Relaxed structures from a DFT study of cyclo[C(CH2CH3)CH2CH2CH2CH2] adsorbed on Si-terminated CoSi2(111)

They can include metastable forms and reference structures, such as a clean host or a free molecule. Learned potentials proposed many of the starting structures, and made any amorphous part.

A slab (C7Co36H13Si72), relaxed in rev-vdW-DF2 with the first 54 atoms held:
128
Lattice="11.3475 0 0 -5.6737 9.8272 0 0 0 27.5" pbc="T T F"
Si 0 2.184 6
Si 3.783 2.184 6
Si 7.565 2.184 6
Si -1.891 5.46 6
Si 1.891 5.46 6
Si 5.674 5.46 6
Si -3.782 8.735 6
Si 0 8.735 6
Si 3.783 8.735 6
Co 1.891 1.092 6.772
Co 5.674 1.092 6.772
Co 9.456 1.092 6.772
Co 0 4.368 6.772
Co 3.783 4.368 6.772
Co 7.565 4.368 6.772
Co -1.891 7.643 6.772
Co 1.891 7.643 6.772
Co 5.674 7.643 6.772
Si 0 0 7.544
Si 3.783 0 7.544
Si 7.565 0 7.544
Si -1.891 3.276 7.544
Si 1.891 3.276 7.544
Si 5.674 3.276 7.544
Si -3.783 6.552 7.544
Si 0 6.552 7.544
Si 3.783 6.552 7.544
Si 1.891 1.092 9.088
Si 5.674 1.092 9.088
Si 9.456 1.092 9.088
Si 0 4.368 9.088
Si 3.783 4.368 9.088
Si 7.565 4.368 9.088
Si -1.891 7.643 9.088
Si 1.891 7.643 9.088
Si 5.674 7.643 9.088
Co 0 0 9.861
Co 3.783 0 9.861
Co 7.565 0 9.861
Co -1.891 3.276 9.861
Co 1.891 3.276 9.861
Co 5.674 3.276 9.861
Co -3.783 6.552 9.861
Co 0 6.552 9.861
Co 3.783 6.552 9.861
Si 0 2.184 10.633
Si 3.783 2.184 10.633
Si 7.565 2.184 10.633
Si -1.891 5.46 10.633
Si 1.891 5.46 10.633
Si 5.674 5.46 10.633
Si -3.782 8.735 10.633
Si 0 8.735 10.633
Si 3.783 8.735 10.633
Si -1.859 3.258 12.192
Si 1.924 3.258 12.193
Si 5.705 3.259 12.193
Si -3.752 6.534 12.194
Si 0.034 6.532 12.192
Si 3.813 6.534 12.179
Si -5.642 9.807 12.193
Si -1.859 9.808 12.188
Si 1.926 9.808 12.193
Co 0.028 2.167 12.942
Co 3.811 2.161 12.929
Co 7.594 2.168 12.941
Co -1.862 5.443 12.942
Co 5.702 5.444 12.95
Co -3.749 8.722 12.931
Co 0.026 8.721 12.929
Co 1.92 5.442 12.95
Co 3.812 8.719 12.952
Si 1.915 1.078 13.707
Si 5.697 1.077 13.705
Si 9.479 1.077 13.707
Si 0.024 4.355 13.707
Si 3.806 4.353 13.691
Si 7.588 4.356 13.706
Si -1.867 7.631 13.707
Si 1.914 7.631 13.691
Si 5.699 7.631 13.695
Si 3.807 2.163 15.239
Si -3.752 8.726 15.24
Si 0.015 8.726 15.241
Si 0.025 2.168 15.257
Si 7.586 2.172 15.256
Si -1.866 5.449 15.258
Si 1.93 5.456 15.287
Si 5.683 5.456 15.287
Si 3.806 8.701 15.291
Co 1.92 1.075 16.013
Co 5.687 1.077 16.011
Co 9.478 1.082 16.006
Co 3.805 4.348 15.972
Co 0.02 4.355 16.008
Co 7.588 4.356 16.005
Co -1.869 7.64 16.012
Co 1.902 7.636 15.973
Co 5.704 7.636 15.978
Si 1.913 3.259 16.648
Si 1.898 9.821 16.648
Si -1.876 3.267 16.681
Si 5.684 3.26 16.66
Si -3.761 6.553 16.658
Si 0.014 6.551 16.667
Si -5.648 9.816 16.66
Si -1.875 9.818 16.701
Si 3.792 6.538 16.851
H 5.673 5.405 18.544
H 1.989 5.249 18.627
C 3.803 6.549 18.831
H 4.199 8.691 18.753
H 2.51 8.265 19.039
H 3.704 3.636 19.208
C 5.16 5.979 19.337
C 3.545 7.993 19.308
C 2.723 5.568 19.385
H 5.853 6.782 19.633
C 3.489 4.385 19.991
H 2.141 6.086 20.167
C 4.804 5.01 20.473
H 5.596 4.267 20.651
H 2.924 3.877 20.787
C 3.748 8.242 20.806
H 3.508 9.289 21.041
H 4.788 8.066 21.115
H 4.641 5.558 21.415
H 3.098 7.607 21.425

A slab (C7Co36H13Si72), relaxed in rev-vdW-DF2 with the first 54 atoms held:
128
Lattice="11.3475 0 0 -5.6737 9.8272 0 0 0 27.5" pbc="T T F"
Si 0 2.184 6
Si 3.783 2.184 6
Si 7.565 2.184 6
Si -1.891 5.46 6
Si 1.891 5.46 6
Si 5.674 5.46 6
Si -3.782 8.735 6
Si 0 8.735 6
Si 3.783 8.735 6
Co 1.891 1.092 6.772
Co 5.674 1.092 6.772
Co 9.456 1.092 6.772
Co 0 4.368 6.772
Co 3.783 4.368 6.772
Co 7.565 4.368 6.772
Co -1.891 7.643 6.772
Co 1.891 7.643 6.772
Co 5.674 7.643 6.772
Si 0 0 7.544
Si 3.783 0 7.544
Si 7.565 0 7.544
Si -1.891 3.276 7.544
Si 1.891 3.276 7.544
Si 5.674 3.276 7.544
Si -3.783 6.552 7.544
Si 0 6.552 7.544
Si 3.783 6.552 7.544
Si 1.891 1.092 9.088
Si 5.674 1.092 9.088
Si 9.456 1.092 9.088
Si 0 4.368 9.088
Si 3.783 4.368 9.088
Si 7.565 4.368 9.088
Si -1.891 7.643 9.088
Si 1.891 7.643 9.088
Si 5.674 7.643 9.088
Co 0 0 9.861
Co 3.783 0 9.861
Co 7.565 0 9.861
Co -1.891 3.276 9.861
Co 1.891 3.276 9.861
Co 5.674 3.276 9.861
Co -3.783 6.552 9.861
Co 0 6.552 9.861
Co 3.783 6.552 9.861
Si 0 2.184 10.633
Si 3.783 2.184 10.633
Si 7.565 2.184 10.633
Si -1.891 5.46 10.633
Si 1.891 5.46 10.633
Si 5.674 5.46 10.633
Si -3.782 8.735 10.633
Si 0 8.735 10.633
Si 3.783 8.735 10.633
Si -1.855 3.255 12.192
Si 1.923 3.257 12.179
Si 5.705 3.257 12.194
Si -3.749 6.531 12.188
Si 0.036 6.531 12.193
Si 3.814 6.53 12.193
Si -5.64 9.81 12.193
Si -1.859 9.81 12.193
Si 1.926 9.808 12.191
Co 3.812 2.168 12.949
Co 7.597 2.167 12.941
Co -1.863 5.443 12.93
Co 5.707 5.444 12.931
Co -3.754 8.712 12.929
Co 0.031 8.719 12.939
Co 3.812 8.717 12.943
Co 0.03 2.167 12.952
Co 1.922 5.441 12.953
Si 1.916 1.076 13.692
Si 5.697 1.08 13.703
Si 9.482 1.078 13.707
Si 0.023 4.354 13.694
Si 3.808 4.353 13.7
Si 7.59 4.354 13.706
Si -1.867 7.628 13.701
Si 1.915 7.627 13.707
Si 5.699 7.628 13.708
Si -1.875 5.447 15.242
Si 5.702 5.447 15.242
Si -3.758 8.714 15.238
Si 0.042 2.178 15.288
Si 3.793 2.179 15.287
Si 7.591 2.171 15.256
Si 1.919 5.423 15.291
Si 0.025 8.725 15.25
Si 3.811 8.716 15.258
Co 1.916 1.073 15.974
Co 5.7 1.079 16.002
Co 9.478 1.075 16.007
Co 0.017 4.357 15.979
Co 3.81 4.355 15.987
Co 7.588 4.363 16.012
Co -1.877 7.627 16.004
Co 1.918 7.631 16.008
Co 5.704 7.623 16.015
Si 0.012 6.555 16.627
Si -5.649 9.807 16.648
Si -1.88 3.267 16.659
Si 5.698 3.274 16.657
Si -3.763 6.542 16.701
Si 3.81 6.535 16.67
Si -1.877 9.808 16.655
Si 1.907 9.817 16.683
Si 1.895 3.264 16.874
H 3.811 2.114 18.491
H 0.155 1.869 18.698
H 2.209 5.396 18.771
C 1.931 3.233 18.861
H -0.4 4.847 18.907
H 1.988 0.315 19.175
C 3.324 2.688 19.3
C 0.913 2.194 19.43
C 1.722 4.659 19.437
H 4.011 3.508 19.561
C 0.287 5.102 19.728
H 0.246 6.194 19.867
C 1.748 1.031 19.981
H 0.352 2.657 20.257
H 2.294 4.712 20.383
C 3.031 1.72 20.452
H 3.863 1.024 20.637
H -0.11 4.642 20.645
H 1.223 0.475 20.772
H 2.842 2.274 21.388

A slab (C7Co36H13Si72), relaxed in rev-vdW-DF2 with the first 54 atoms held:
128
Lattice="11.3475 0 0 -5.6737 9.8272 0 0 0 27.5" pbc="T T F"
Si 0 2.184 6
Si 3.783 2.184 6
Si 7.565 2.184 6
Si -1.891 5.46 6
Si 1.891 5.46 6
Si 5.674 5.46 6
Si -3.782 8.735 6
Si 0 8.735 6
Si 3.783 8.735 6
Co 1.891 1.092 6.772
Co 5.674 1.092 6.772
Co 9.456 1.092 6.772
Co 0 4.368 6.772
Co 3.783 4.368 6.772
Co 7.565 4.368 6.772
Co -1.891 7.643 6.772
Co 1.891 7.643 6.772
Co 5.674 7.643 6.772
Si 0 0 7.544
Si 3.783 0 7.544
Si 7.565 0 7.544
Si -1.891 3.276 7.544
Si 1.891 3.276 7.544
Si 5.674 3.276 7.544
Si -3.783 6.552 7.544
Si 0 6.552 7.544
Si 3.783 6.552 7.544
Si 1.891 1.092 9.088
Si 5.674 1.092 9.088
Si 9.456 1.092 9.088
Si 0 4.368 9.088
Si 3.783 4.368 9.088
Si 7.565 4.368 9.088
Si -1.891 7.643 9.088
Si 1.891 7.643 9.088
Si 5.674 7.643 9.088
Co 0 0 9.861
Co 3.783 0 9.861
Co 7.565 0 9.861
Co -1.891 3.276 9.861
Co 1.891 3.276 9.861
Co 5.674 3.276 9.861
Co -3.783 6.552 9.861
Co 0 6.552 9.861
Co 3.783 6.552 9.861
Si 0 2.184 10.633
Si 3.783 2.184 10.633
Si 7.565 2.184 10.633
Si -1.891 5.46 10.633
Si 1.891 5.46 10.633
Si 5.674 5.46 10.633
Si -3.782 8.735 10.633
Si 0 8.735 10.633
Si 3.783 8.735 10.633
Si -1.86 3.255 12.192
Si 1.924 3.256 12.187
Si 5.709 3.256 12.193
Si -3.751 6.532 12.191
Si 0.032 6.532 12.193
Si 3.812 6.535 12.193
Si -5.645 9.807 12.194
Si -1.857 9.806 12.192
Si 1.921 9.809 12.178
Co 0.033 2.169 12.931
Co 3.809 2.169 12.927
Co -1.864 5.441 12.941
Co 1.92 5.437 12.931
Co 5.701 5.444 12.942
Co -3.754 8.717 12.94
Co 7.596 2.168 12.951
Co 0.029 8.716 12.951
Co 3.809 8.72 12.954
Si 1.917 1.079 13.703
Si 5.697 1.078 13.69
Si 9.482 1.079 13.692
Si 0.024 4.353 13.707
Si 3.805 4.351 13.706
Si 7.587 4.352 13.708
Si -1.866 7.629 13.706
Si 1.914 7.627 13.695
Si 5.696 7.63 13.705
Si 0.032 2.175 15.24
Si 3.803 2.171 15.239
Si 1.915 5.437 15.241
Si 7.588 2.15 15.289
Si -1.868 5.442 15.255
Si 5.693 5.445 15.256
Si -3.755 8.719 15.253
Si 0.04 8.728 15.29
Si 3.786 8.729 15.293
Co 1.917 1.086 16.006
Co 5.69 1.079 15.971
Co 9.487 1.084 15.975
Co 0.027 4.348 16.013
Co 3.796 4.349 16.012
Co 7.584 4.356 16.01
Co -1.873 7.627 16.006
Co 1.912 7.62 15.979
Co 5.695 7.627 16.005
Si 5.681 3.265 16.649
Si -5.642 9.818 16.63
Si -1.872 3.27 16.657
Si 1.908 3.263 16.7
Si -3.767 6.541 16.682
Si 0.018 6.53 16.651
Si 3.791 6.532 16.666
Si -1.875 9.824 16.663
Si 1.915 9.825 16.863
H 3.742 8.61 18.711
H -0.081 8.847 18.653
C 1.899 9.775 18.837
H 10.099 1.298 18.924
H 6.191 1.621 18.902
H 1.156 7.752 19.294
C 0.801 8.793 19.314
H 7.823 2.083 19.418
C 3.271 9.327 19.41
C 7.08 1.273 19.455
C 9.944 0.601 19.762
H 10.923 0.163 20.009
H 3.076 8.734 20.323
H 9.615 1.19 20.63
C 0.407 9.274 20.738
C 6.66 0.877 20.88
H -0.687 9.268 20.85
H 5.935 1.587 21.303
H 7.534 0.873 21.549
H 0.808 8.604 21.512
